Relaxed structures from a DFT study of a Si dangling bond (backed by two Si and one Ge) near the interface of SiO2 on Si0.5Ge0.5(001) strained to Si

They can include metastable forms and reference structures, such as a clean host or a free molecule. Learned potentials proposed many of the starting structures, and made any amorphous part.

A reaction's end (FGe44H5O69Si89), relaxed in r2SCAN:
208
Lattice="10.8886 0 0 0 10.8886 0 0.5626 0.159 30.5215" pbc="T T T"
O 2.867 8.153 0.135
O 8.383 2.658 0.247
Si 4.407 4.144 0.632
Si 1.696 7.074 0.579
Si 3.933 9.319 0.624
Si 1.317 1.242 0.711
Si 7.284 1.536 0.76
Si 9.453 3.771 0.832
Si 7.494 7.391 0.789
Si 9.165 9.124 0.763
Si 2.804 5.391 1.867
Ge 5.724 2.794 2.05
Si 8.299 5.487 1.968
Ge 0.152 8.227 1.964
Ge 5.606 8.234 1.968
Si 2.81 10.877 2.002
Si 8.281 10.827 2.129
Ge 0.101 2.628 2.183
Ge 4.194 6.761 3.317
Ge 4.215 1.389 3.359
Si 1.53 4.085 3.393
Ge 9.693 6.797 3.411
Si 1.493 9.553 3.433
Si 7.021 4.159 3.47
Si 6.877 9.561 3.496
Ge 9.616 1.269 3.572
Si 2.884 2.768 4.788
Ge 0.157 5.4 4.841
Ge 5.556 5.433 4.832
Si 2.871 8.175 4.751
Si 8.301 8.195 4.798
Si 8.317 2.769 4.862
Ge 0.145 10.807 4.932
Ge 5.526 10.904 4.878
Ge 1.548 1.383 6.226
Si 4.192 4.084 6.238
Ge 1.556 6.817 6.213
Ge 6.972 6.824 6.225
Si 4.153 9.51 6.224
Ge 6.958 1.399 6.254
Si 9.661 4.071 6.26
Si 9.61 9.485 6.276
Si 2.863 5.423 7.639
Si 8.298 5.41 7.624
Ge 0.145 8.17 7.647
Ge 5.575 8.214 7.637
Si 2.837 10.855 7.631
Si 8.286 10.868 7.646
Ge 0.159 2.745 7.666
Ge 5.58 2.776 7.663
Ge 4.178 1.359 9.02
Ge 9.646 6.768 9.037
Ge 9.632 1.351 9.066
Si 1.546 4.083 9.056
Si 6.982 4.098 9.064
Ge 4.199 6.809 9.059
Si 1.508 9.53 9.05
Si 6.947 9.55 9.056
Si 2.885 2.747 10.449
Si 8.298 8.172 10.398
Si 8.304 2.757 10.474
Ge 5.599 5.421 10.474
Ge 11.032 5.384 10.457
Si 2.853 8.211 10.453
Ge 11.022 10.846 10.479
Ge 5.551 10.893 10.452
Ge 1.539 6.782 11.848
Si 9.594 9.483 11.82
Ge 1.56 1.36 11.857
Ge 6.913 1.405 11.877
Si 4.22 4.073 11.871
Si 9.662 4.068 11.887
Ge 7.004 6.818 11.871
Si 4.169 9.573 11.86
Ge 10.958 8.118 13.212
Ge 5.586 8.248 13.204
Si 8.217 10.807 13.177
Ge 11.069 2.729 13.268
Si 2.909 5.415 13.257
Si 8.34 5.418 13.289
Si 2.864 10.89 13.325
Ge 5.561 2.796 13.377
Ge 9.603 1.248 14.505
Ge 4.271 6.85 14.627
Si 1.458 9.443 14.557
Si 1.593 4.077 14.657
Si 7.021 4.149 14.746
Si 6.914 9.541 14.677
Ge 4.173 1.395 14.827
Ge 9.642 6.78 14.763
Si 10.936 10.721 15.863
Si 8.375 2.658 15.969
Si 2.804 8.168 15.967
Ge 11.128 5.385 16.096
Ge 5.82 5.712 16.125
Si 8.268 8.238 16.084
Si 3.026 2.996 16.22
Ge 5.616 10.886 16.186
O 1.086 0.891 16.563
Si 10.082 3.605 17.25
Si 7.318 1.165 17.426
Si 4.238 4.6 17.362
Si 1.834 6.579 17.394
Si 3.977 9.597 17.366
Si 9.443 9.753 17.375
Si 0.809 1.998 17.715
O 2.303 2.652 17.711
Ge 6.951 7.183 17.779
O 3.072 5.633 17.911
O 8.415 10.928 17.919
H 3.059 10.547 18.055
O 5.021 3.971 18.644
H 9.655 3.994 18.606
O 6.817 2.008 18.731
O 1.122 7.211 18.714
O 10.004 8.961 18.701
Si 5.343 8.55 18.896
O 11.231 1.189 19.037
Si 6.333 3.405 19.392
O 7.556 4.479 19.422
Si 10.65 7.667 19.448
O 9.61 6.411 19.466
Si 8.027 6.03 19.656
O 5.942 9.847 19.732
O 4.773 7.52 20.049
Si 10.948 1.228 20.625
O 5.872 3.109 20.896
O 11.064 8.131 20.941
O 9.357 1.172 20.987
O 0.696 2.602 21.156
O 7.764 6.334 21.244
Si 5.658 10.405 21.233
O 4.67 0.789 21.301
O 0.728 10.772 21.25
O 3.283 2.973 21.519
Si 4.584 7.664 21.658
Si 4.739 2.345 21.751
O 7.064 10.887 21.84
O 1.608 4.967 21.9
Si 10.959 9.434 21.894
O 3.059 7.267 22.014
Si 8.618 0.251 22.112
Si 1.801 3.347 22.061
O 4.956 9.194 22.062
O 9.379 9.711 22.145
O 5.543 6.666 22.484
Si 7.043 6.109 22.685
Si 2.347 6.066 22.831
O 7.026 4.548 23.137
O 5.235 2.531 23.284
O 0.814 9.155 23.291
O 8.757 0.973 23.542
O 1.531 2.82 23.561
O 3.489 5.23 23.62
O 1.354 6.679 23.941
O 7.735 6.964 23.875
Si 6.239 3.504 24.109
H 1.997 3.213 24.306
Si 0.689 8.054 24.464
O 10.041 7.751 24.772
Si 8.114 1.202 24.999
O 7.238 2.564 24.961
O 5.381 4.381 25.167
Si 3.947 5.112 25.156
Si 8.605 7.218 25.217
O 7.206 10.797 25.41
O 2.794 4.174 25.817
O 4.044 6.573 25.824
O 1.392 8.603 25.792
O 9.349 1.414 26.02
O 8.751 5.813 26.026
O 7.971 8.364 26.178
O 5.451 8.827 26.196
Si 6.895 9.553 26.415
H 2.833 10.602 26.375
O 0.803 2.648 26.637
Si 4.565 7.659 26.91
Si 2.165 9.428 26.947
Si 10.197 2.215 27.129
Si 2.061 3.544 27.111
O 9.424 3.601 27.469
Si 8.993 5.169 27.493
O 3.28 8.401 27.566
O 3.128 2.603 27.873
O 5.26 4.176 27.928
O 6.923 10.185 27.913
O 5.442 6.835 28.001
O 1.626 4.769 28.061
O 1.107 9.929 28.07
O 10.186 6.025 28.217
O 5.409 1.469 28.259
O 7.609 5.255 28.306
O 10.384 1.179 28.37
Si 4.583 2.83 28.535
Si 6.042 5.451 28.594
Si 6.176 0.237 28.994
Si 0.599 5.522 29.05
Si 11.041 10.758 29.077
F 7.682 7.432 29.746
O 9.921 9.755 29.701
O 1.426 6.713 29.774
O 5.109 10.221 29.819
O 7.265 0.906 29.977
O 4.45 3.124 30.125
O 10.949 4.452 30.125
H 2.444 2.314 30.243
O 5.774 5.389 30.203
O 0.976 0.327 30.387

A reaction's end (FGe44H6O69Si89, net moment 1 μB), relaxed in HSE06:
209
Lattice="10.8886 0 0 0 10.8886 0 0.5626 0.159 30.5215" pbc="T T T"
O 2.873 8.142 0.143
O 8.384 2.651 0.274
Si 4.392 4.172 0.642
Si 1.707 7.068 0.597
Si 3.949 9.3 0.625
Si 1.322 1.198 0.714
Si 7.283 1.53 0.77
Si 9.155 9.089 0.814
Si 9.449 3.764 0.861
Si 7.54 7.315 0.881
Si 2.809 5.399 1.899
Ge 5.713 2.792 2.042
Ge 0.162 8.207 1.986
Ge 5.622 8.204 1.955
Si 2.815 10.842 2.011
Si 8.326 5.454 2.058
Si 8.276 10.82 2.136
Ge 0.131 2.619 2.175
Ge 4.211 6.757 3.334
Ge 4.218 1.374 3.358
Si 1.547 4.071 3.409
Si 7.015 4.127 3.499
Ge 9.729 6.776 3.453
Si 1.504 9.533 3.452
Si 6.885 9.534 3.489
Ge 9.637 1.256 3.565
Si 2.897 2.751 4.796
Ge 5.561 5.42 4.848
Si 2.886 8.165 4.767
Si 8.311 8.179 4.797
Si 8.331 2.744 4.869
Ge 0.194 5.379 4.873
Ge 0.152 10.794 4.939
Ge 5.538 10.89 4.872
Ge 1.556 1.372 6.232
Si 4.197 4.07 6.248
Ge 1.584 6.803 6.236
Ge 6.983 6.813 6.231
Si 4.164 9.507 6.229
Ge 6.971 1.377 6.259
Si 9.67 4.056 6.266
Si 9.612 9.47 6.278
Si 8.309 5.397 7.625
Ge 0.154 8.159 7.646
Ge 5.585 8.205 7.638
Si 2.847 10.844 7.634
Ge 0.165 2.732 7.671
Ge 5.594 2.764 7.662
Si 2.881 5.408 7.658
Si 8.296 10.85 7.652
Ge 4.187 1.351 9.02
Ge 9.654 6.758 9.036
Si 1.516 9.52 9.048
Ge 9.639 1.339 9.07
Si 1.553 4.071 9.061
Si 6.992 4.088 9.062
Ge 4.213 6.802 9.067
Si 6.955 9.538 9.06
Si 2.893 2.738 10.449
Si 8.305 8.162 10.397
Si 8.309 2.748 10.472
Ge 5.613 5.411 10.475
Ge 11.039 5.376 10.457
Si 2.857 8.204 10.452
Ge 11.031 10.834 10.478
Ge 5.559 10.885 10.451
Ge 1.544 6.776 11.848
Si 9.6 9.475 11.816
Ge 1.567 1.35 11.854
Ge 6.919 1.399 11.878
Si 4.226 4.066 11.865
Si 9.664 4.061 11.881
Ge 7.013 6.81 11.871
Si 4.169 9.568 11.854
Si 2.916 5.408 13.249
Ge 10.962 8.114 13.211
Ge 5.585 8.242 13.193
Si 8.226 10.797 13.17
Ge 11.071 2.724 13.257
Si 8.345 5.409 13.284
Si 2.869 10.882 13.322
Ge 5.562 2.791 13.373
Ge 9.61 1.244 14.497
Si 1.594 4.072 14.641
Ge 4.268 6.847 14.619
Si 1.463 9.442 14.557
Si 7.021 4.146 14.737
Si 6.914 9.537 14.661
Ge 4.172 1.39 14.821
Ge 9.641 6.775 14.756
Si 10.937 10.717 15.858
Si 8.375 2.654 15.952
Si 2.806 8.163 15.965
Ge 11.134 5.38 16.077
Ge 5.818 5.712 16.112
Si 8.256 8.23 16.067
Si 3.016 2.992 16.206
Ge 5.62 10.879 16.171
O 1.077 0.866 16.594
Si 10.082 3.602 17.224
Si 4.231 4.595 17.342
Si 9.432 9.744 17.348
Si 7.32 1.162 17.407
Si 1.833 6.572 17.386
Si 3.983 9.595 17.357
Si 0.804 2.001 17.715
O 2.294 2.654 17.693
Ge 6.943 7.182 17.767
O 3.071 5.628 17.895
O 8.416 10.925 17.892
H 3.068 10.55 18.038
O 5.022 3.96 18.613
H 9.65 4.007 18.572
O 6.815 2.006 18.708
O 1.111 7.199 18.702
O 9.998 8.944 18.662
Si 5.344 8.559 18.894
O 11.226 1.236 19.059
Si 6.329 3.4 19.367
O 7.553 4.471 19.392
Si 10.641 7.665 19.428
O 9.603 6.41 19.457
Si 8.022 6.019 19.631
O 5.939 9.857 19.726
O 4.774 7.539 20.05
Si 10.938 1.255 20.643
O 5.857 3.116 20.869
O 11.047 8.153 20.913
O 9.349 1.201 21.005
O 0.687 2.619 21.192
O 7.742 6.318 21.211
Si 5.648 10.427 21.218
O 4.657 0.807 21.275
O 0.708 10.788 21.251
O 3.273 2.991 21.519
Si 4.729 2.357 21.732
Si 4.585 7.693 21.655
O 7.049 10.914 21.828
O 1.608 4.982 21.93
Si 10.932 9.446 21.874
O 3.067 7.277 22.006
O 4.936 9.227 22.05
Si 8.602 0.266 22.11
Si 1.801 3.363 22.081
O 9.353 9.723 22.115
O 5.561 6.727 22.491
Si 7.045 6.123 22.663
Si 2.357 6.09 22.84
O 6.972 4.572 23.125
O 5.229 2.533 23.262
O 0.765 9.162 23.278
O 8.748 0.959 23.552
O 1.549 2.834 23.581
O 3.498 5.265 23.633
O 7.805 6.945 23.825
O 1.381 6.719 23.951
Si 6.21 3.518 24.095
H 1.988 3.256 24.324
Si 0.69 8.081 24.469
O 10.073 7.723 24.835
O 7.246 2.609 24.926
Si 8.09 1.236 24.992
O 5.337 4.348 25.175
Si 3.928 5.122 25.171
Si 8.598 7.244 25.2
O 7.126 10.878 25.402
O 2.74 4.221 25.822
O 1.409 8.682 25.766
O 4.064 6.569 25.856
O 9.32 1.442 26.024
O 7.928 8.465 26.016
O 8.672 5.873 26.075
O 5.414 8.854 26.223
Si 6.85 9.607 26.378
H 2.855 10.638 26.457
O 0.774 2.676 26.692
Si 4.557 7.668 26.936
Si 2.164 9.449 26.965
Si 10.156 2.239 27.145
Si 2.057 3.555 27.126
O 9.366 3.621 27.471
Si 8.984 5.21 27.518
O 3.252 8.391 27.575
O 3.168 2.619 27.824
O 5.324 4.188 27.948
O 6.903 10.241 27.877
O 5.447 6.856 28.028
O 1.676 4.74 28.141
O 1.081 9.931 28.079
O 10.257 6 28.164
O 5.409 1.498 28.319
O 10.344 1.168 28.366
O 7.645 5.341 28.41
Si 4.591 2.866 28.543
Si 6.059 5.479 28.625
F 8.375 8.023 28.624
H 8.976 8.706 28.885
Si 6.176 0.247 29.004
Si 0.615 5.513 29.072
Si 11.02 10.764 29.082
O 9.91 9.72 29.711
O 1.43 6.704 29.803
O 5.125 10.212 29.827
O 7.282 0.885 29.989
O 4.389 3.196 30.117
O 10.905 4.481 30.145
H 2.489 2.2 30.21
O 5.76 5.422 30.225
O 0.912 0.32 30.414

A reaction's end (FGe44H6O69Si89, net moment 1 μB), relaxed in HSE06:
209
Lattice="10.8886 0 0 0 10.8886 0 0.5626 0.159 30.5215" pbc="T T T"
O 2.876 8.15 0.147
O 8.367 2.659 0.276
Si 7.868 7.282 0.51
Si 4.416 4.166 0.611
Si 1.7 7.079 0.587
Si 3.967 9.284 0.633
Si 1.369 1.244 0.723
Si 7.271 1.543 0.789
Si 9.198 9.217 0.79
Si 9.412 3.79 0.86
Si 2.811 5.401 1.869
Si 8.237 5.473 2.047
Ge 0.157 8.243 1.969
Ge 5.632 8.177 1.995
Si 2.828 10.848 2.035
Ge 5.699 2.803 2.055
Ge 0.104 2.624 2.175
Si 8.268 10.856 2.165
Ge 4.179 6.765 3.342
Ge 4.216 1.381 3.374
Si 1.54 4.078 3.386
Ge 9.69 6.801 3.407
Si 6.974 4.149 3.519
Si 1.497 9.541 3.457
Si 6.893 9.529 3.495
Ge 9.618 1.291 3.59
Si 2.88 2.761 4.799
Ge 0.16 5.392 4.83
Si 2.858 8.17 4.787
Si 8.31 8.186 4.812
Si 8.305 2.77 4.888
Ge 5.521 5.434 4.87
Ge 0.139 10.807 4.941
Ge 5.528 10.883 4.876
Ge 1.544 1.379 6.235
Ge 1.542 6.801 6.23
Ge 6.967 6.821 6.235
Si 4.151 9.507 6.235
Ge 6.953 1.38 6.264
Si 4.171 4.074 6.263
Si 9.658 4.078 6.264
Si 9.606 9.482 6.288
Si 8.294 5.408 7.63
Ge 5.572 8.21 7.647
Si 2.834 10.851 7.639
Ge 0.15 2.743 7.67
Ge 5.572 2.765 7.669
Si 2.848 5.414 7.66
Ge 11.024 8.163 7.657
Si 8.282 10.859 7.659
Ge 4.17 1.354 9.03
Ge 9.634 6.766 9.047
Ge 9.625 1.349 9.072
Si 1.533 4.075 9.069
Si 6.978 4.09 9.064
Ge 4.191 6.805 9.066
Si 1.504 9.523 9.052
Si 6.941 9.545 9.066
Si 8.287 8.168 10.406
Si 2.876 2.742 10.455
Si 8.294 2.753 10.477
Ge 5.594 5.414 10.473
Ge 11.02 5.38 10.463
Si 2.844 8.207 10.458
Ge 11.017 10.84 10.479
Ge 5.544 10.889 10.459
Si 9.586 9.479 11.82
Ge 1.552 1.351 11.859
Ge 6.905 1.402 11.883
Si 4.212 4.069 11.868
Si 9.649 4.064 11.888
Ge 1.531 6.778 11.852
Ge 6.994 6.811 11.874
Si 4.156 9.57 11.861
Ge 10.947 8.117 13.213
Ge 5.571 8.242 13.2
Si 8.211 10.799 13.175
Ge 11.057 2.724 13.262
Si 2.903 5.409 13.253
Si 8.329 5.411 13.287
Si 2.855 10.883 13.326
Ge 5.548 2.793 13.377
Ge 9.596 1.243 14.501
Si 1.583 4.071 14.644
Ge 4.257 6.846 14.625
Si 1.45 9.441 14.559
Si 7.008 4.146 14.742
Si 6.902 9.535 14.667
Ge 4.16 1.389 14.825
Ge 9.628 6.776 14.758
Si 10.924 10.716 15.86
Si 8.362 2.654 15.955
Si 2.793 8.162 15.966
Ge 11.12 5.379 16.077
Ge 5.809 5.71 16.118
Si 8.246 8.23 16.074
Si 3.006 2.992 16.21
Ge 5.607 10.879 16.175
O 1.067 0.873 16.582
Si 10.069 3.602 17.227
Si 4.221 4.594 17.348
Si 7.308 1.161 17.412
Si 1.821 6.57 17.384
Si 3.971 9.592 17.359
Si 9.423 9.744 17.355
Si 0.793 1.999 17.711
O 2.283 2.652 17.695
Ge 6.936 7.175 17.775
O 3.059 5.627 17.895
O 8.405 10.924 17.896
H 3.057 10.545 18.045
O 5.01 3.961 18.621
H 9.636 4.005 18.576
O 6.804 2.008 18.71
O 1.099 7.197 18.697
O 9.985 8.941 18.669
Si 5.33 8.548 18.892
O 11.214 1.221 19.046
Si 6.315 3.397 19.377
O 7.538 4.47 19.412
Si 10.631 7.66 19.43
O 9.593 6.405 19.46
Si 8.014 6.016 19.651
O 5.926 9.842 19.727
O 4.758 7.522 20.042
Si 10.934 1.234 20.632
O 5.842 3.102 20.875
O 11.045 8.139 20.914
O 9.347 1.174 20.993
O 0.684 2.595 21.184
O 7.753 6.313 21.236
Si 5.649 10.397 21.227
O 0.715 10.771 21.235
O 4.664 0.78 21.297
O 3.267 2.949 21.546
Si 4.576 7.663 21.649
Si 4.73 2.333 21.749
O 7.057 10.872 21.827
O 1.606 4.957 21.899
Si 10.946 9.434 21.874
O 3.055 7.258 22.001
Si 8.606 0.246 22.108
Si 1.79 3.341 22.081
O 4.944 9.191 22.055
O 9.371 9.712 22.135
O 5.541 6.673 22.471
Si 7.036 6.11 22.679
Si 2.341 6.063 22.821
O 7.002 4.556 23.148
O 5.249 2.514 23.27
O 0.802 9.15 23.266
O 8.737 0.963 23.538
O 1.512 2.836 23.585
O 3.479 5.233 23.615
O 1.345 6.681 23.92
O 7.737 6.971 23.855
Si 6.227 3.497 24.109
H 1.934 3.267 24.331
Si 0.684 8.055 24.443
O 10.042 7.747 24.761
Si 8.125 1.217 25
O 7.239 2.57 24.956
Si 3.941 5.133 25.148
O 5.341 4.344 25.164
Si 8.602 7.224 25.198
O 7.23 10.82 25.448
O 4.097 6.604 25.775
O 1.398 8.61 25.758
O 2.758 4.274 25.852
O 9.386 1.45 25.984
O 8.727 5.817 26.002
O 7.98 8.374 26.158
O 5.471 8.849 26.224
H 2.853 10.593 26.349
Si 6.917 9.565 26.433
O 0.823 2.701 26.661
Si 4.582 7.663 26.899
Si 2.173 9.424 26.916
Si 10.211 2.246 27.112
Si 2.101 3.563 27.142
O 9.391 3.606 27.45
Si 9.031 5.19 27.462
O 3.279 8.389 27.535
O 3.23 2.618 27.8
O 5.426 4.145 27.926
O 6.956 10.175 27.938
O 5.435 6.806 27.98
O 1.103 9.934 28.022
O 10.317 5.993 28.065
O 1.705 4.692 28.212
O 10.406 1.203 28.34
O 5.452 1.45 28.282
O 7.701 5.391 28.357
Si 4.663 2.837 28.51
Si 6.109 5.471 28.598
Si 6.203 0.217 29.021
Si 11.088 10.798 29.044
Si 0.618 5.523 29.064
O 9.974 9.847 29.736
O 1.442 6.716 29.783
O 5.128 10.211 29.843
F 7.332 7.696 29.87
O 7.274 0.886 30.019
O 4.471 3.164 30.086
O 10.847 4.532 30.145
O 5.81 5.394 30.199
H 9.516 6.843 30.187
O 1.096 0.379 30.296
H 2.564 2.364 30.348

A reaction's end (FGe44H5O69Si89), relaxed in HSE06:
208
Lattice="10.8886 0 0 0 10.8886 0 0.5626 0.159 30.5215" pbc="T T T"
O 2.875 8.146 0.153
O 8.379 2.661 0.268
Si 4.414 4.15 0.634
Si 1.704 7.068 0.591
Si 3.937 9.313 0.639
Si 1.324 1.227 0.718
Si 7.285 1.535 0.77
Si 9.452 3.769 0.849
Si 7.509 7.392 0.813
Si 9.177 9.129 0.776
Si 2.816 5.394 1.877
Si 8.302 5.484 1.989
Ge 0.159 8.222 1.975
Ge 5.612 8.232 1.982
Si 2.806 10.862 2.017
Ge 5.721 2.79 2.056
Si 8.282 10.826 2.136
Ge 0.109 2.621 2.187
Ge 4.199 6.761 3.329
Ge 4.211 1.385 3.364
Si 1.538 4.083 3.395
Ge 9.697 6.797 3.423
Si 1.496 9.545 3.448
Si 7.019 4.156 3.478
Si 6.882 9.561 3.504
Ge 9.619 1.268 3.579
Si 2.886 2.767 4.793
Ge 0.163 5.395 4.843
Ge 5.557 5.43 4.84
Si 2.875 8.172 4.761
Si 8.304 8.196 4.804
Si 8.318 2.769 4.865
Ge 0.144 10.804 4.939
Ge 5.526 10.903 4.882
Ge 1.55 1.381 6.229
Si 4.191 4.082 6.243
Ge 1.56 6.811 6.218
Ge 6.974 6.823 6.23
Si 4.154 9.509 6.228
Ge 6.96 1.397 6.256
Si 9.662 4.069 6.261
Si 9.608 9.483 6.282
Si 2.864 5.419 7.644
Si 8.301 5.407 7.623
Ge 0.146 8.167 7.646
Ge 5.576 8.213 7.639
Si 2.839 10.852 7.632
Si 8.286 10.865 7.648
Ge 0.158 2.743 7.667
Ge 5.582 2.775 7.663
Ge 4.179 1.357 9.019
Ge 9.647 6.766 9.036
Si 1.509 9.528 9.048
Ge 9.631 1.35 9.067
Si 1.547 4.08 9.056
Si 6.984 4.097 9.061
Ge 4.199 6.809 9.061
Si 6.948 9.549 9.057
Si 2.885 2.746 10.445
Si 8.297 8.171 10.394
Si 8.302 2.756 10.472
Ge 5.601 5.419 10.47
Ge 11.033 5.383 10.455
Si 2.85 8.211 10.451
Ge 11.022 10.843 10.475
Ge 5.552 10.893 10.45
Ge 1.539 6.782 11.848
Si 9.593 9.481 11.814
Ge 1.561 1.356 11.851
Ge 6.912 1.405 11.878
Si 4.219 4.071 11.863
Si 9.659 4.068 11.88
Ge 7.004 6.817 11.866
Si 4.164 9.574 11.854
Si 2.912 5.413 13.249
Ge 10.955 8.12 13.209
Ge 5.58 8.247 13.194
Si 8.218 10.801 13.17
Ge 11.066 2.728 13.256
Si 8.338 5.416 13.28
Si 2.863 10.887 13.319
Ge 5.555 2.795 13.372
Ge 9.606 1.246 14.494
Si 1.592 4.075 14.64
Ge 4.268 6.849 14.62
Si 1.46 9.446 14.555
Si 7.017 4.15 14.735
Si 6.909 9.539 14.665
Ge 4.167 1.392 14.822
Ge 9.635 6.78 14.755
Si 8.371 2.657 15.947
Si 10.933 10.72 15.856
Si 2.803 8.166 15.962
Ge 11.129 5.383 16.072
Ge 5.819 5.713 16.116
Si 8.251 8.231 16.073
Si 3.013 2.995 16.208
Ge 5.614 10.881 16.175
O 1.072 0.874 16.584
Si 10.075 3.607 17.221
Si 4.231 4.596 17.345
Si 9.43 9.747 17.35
Si 7.318 1.166 17.406
Si 1.83 6.573 17.379
Si 3.978 9.593 17.36
Si 0.798 2.005 17.71
O 2.289 2.657 17.693
Ge 6.943 7.179 17.779
O 3.069 5.63 17.891
O 8.414 10.929 17.891
H 3.062 10.546 18.043
O 5.023 3.967 18.62
H 9.638 4.012 18.568
O 6.818 2.016 18.705
O 1.108 7.2 18.692
O 9.995 8.946 18.665
Si 5.336 8.55 18.898
O 11.217 1.232 19.048
Si 6.328 3.403 19.375
O 7.549 4.476 19.419
Si 10.643 7.667 19.427
O 9.603 6.413 19.466
Si 8.025 6.023 19.656
O 5.929 9.847 19.731
O 4.77 7.525 20.054
Si 10.939 1.249 20.634
O 5.854 3.101 20.872
O 11.064 8.151 20.908
O 9.353 1.187 21.003
O 0.687 2.613 21.179
O 7.766 6.32 21.243
Si 5.654 10.405 21.231
O 0.721 10.786 21.238
O 4.665 0.786 21.301
O 3.274 2.967 21.525
Si 4.732 2.342 21.741
Si 4.589 7.668 21.662
O 7.062 10.884 21.828
O 1.613 4.967 21.921
Si 10.956 9.444 21.87
O 3.069 7.262 22.018
Si 8.613 0.249 22.11
Si 1.8 3.349 22.077
O 4.954 9.198 22.063
O 9.377 9.714 22.122
O 5.559 6.683 22.486
Si 7.052 6.111 22.687
Si 2.35 6.073 22.841
O 7.014 4.553 23.143
O 5.238 2.531 23.267
O 0.808 9.161 23.265
O 8.747 0.946 23.55
O 1.537 2.819 23.575
O 3.486 5.243 23.636
O 1.353 6.698 23.938
O 7.759 6.955 23.873
Si 6.232 3.499 24.103
H 1.99 3.219 24.321
Si 0.691 8.077 24.451
O 10.049 7.777 24.778
O 7.233 2.558 24.945
Si 8.109 1.2 25.001
O 5.366 4.356 25.167
Si 3.945 5.106 25.167
Si 8.618 7.229 25.216
O 7.201 10.805 25.433
O 2.784 4.183 25.829
O 4.062 6.562 25.837
O 1.405 8.645 25.763
O 9.346 1.428 26.012
O 8.778 5.831 26.03
O 7.969 8.372 26.169
O 5.454 8.822 26.213
Si 6.893 9.555 26.427
H 2.847 10.62 26.4
O 0.805 2.646 26.648
Si 4.565 7.654 26.92
Si 2.168 9.438 26.941
Si 10.196 2.216 27.127
Si 2.059 3.543 27.121
O 9.429 3.606 27.465
Si 9.003 5.174 27.492
O 3.271 8.396 27.553
O 3.135 2.61 27.876
O 5.276 4.17 27.936
O 6.913 10.184 27.925
O 5.432 6.83 28.017
O 1.62 4.757 28.079
O 1.098 9.924 28.059
O 10.194 6.019 28.228
O 5.404 1.468 28.284
O 7.612 5.266 28.288
O 10.377 1.168 28.357
Si 4.586 2.834 28.544
Si 6.049 5.449 28.596
Si 6.174 0.236 29.01
Si 0.6 5.517 29.066
Si 11.042 10.756 29.07
O 9.934 9.757 29.716
O 1.436 6.697 29.792
F 7.707 7.422 29.773
O 5.115 10.223 29.843
O 7.265 0.907 29.99
O 4.441 3.144 30.127
O 10.94 4.46 30.145
O 5.792 5.381 30.205
H 2.49 2.298 30.275
O 0.989 0.338 30.365
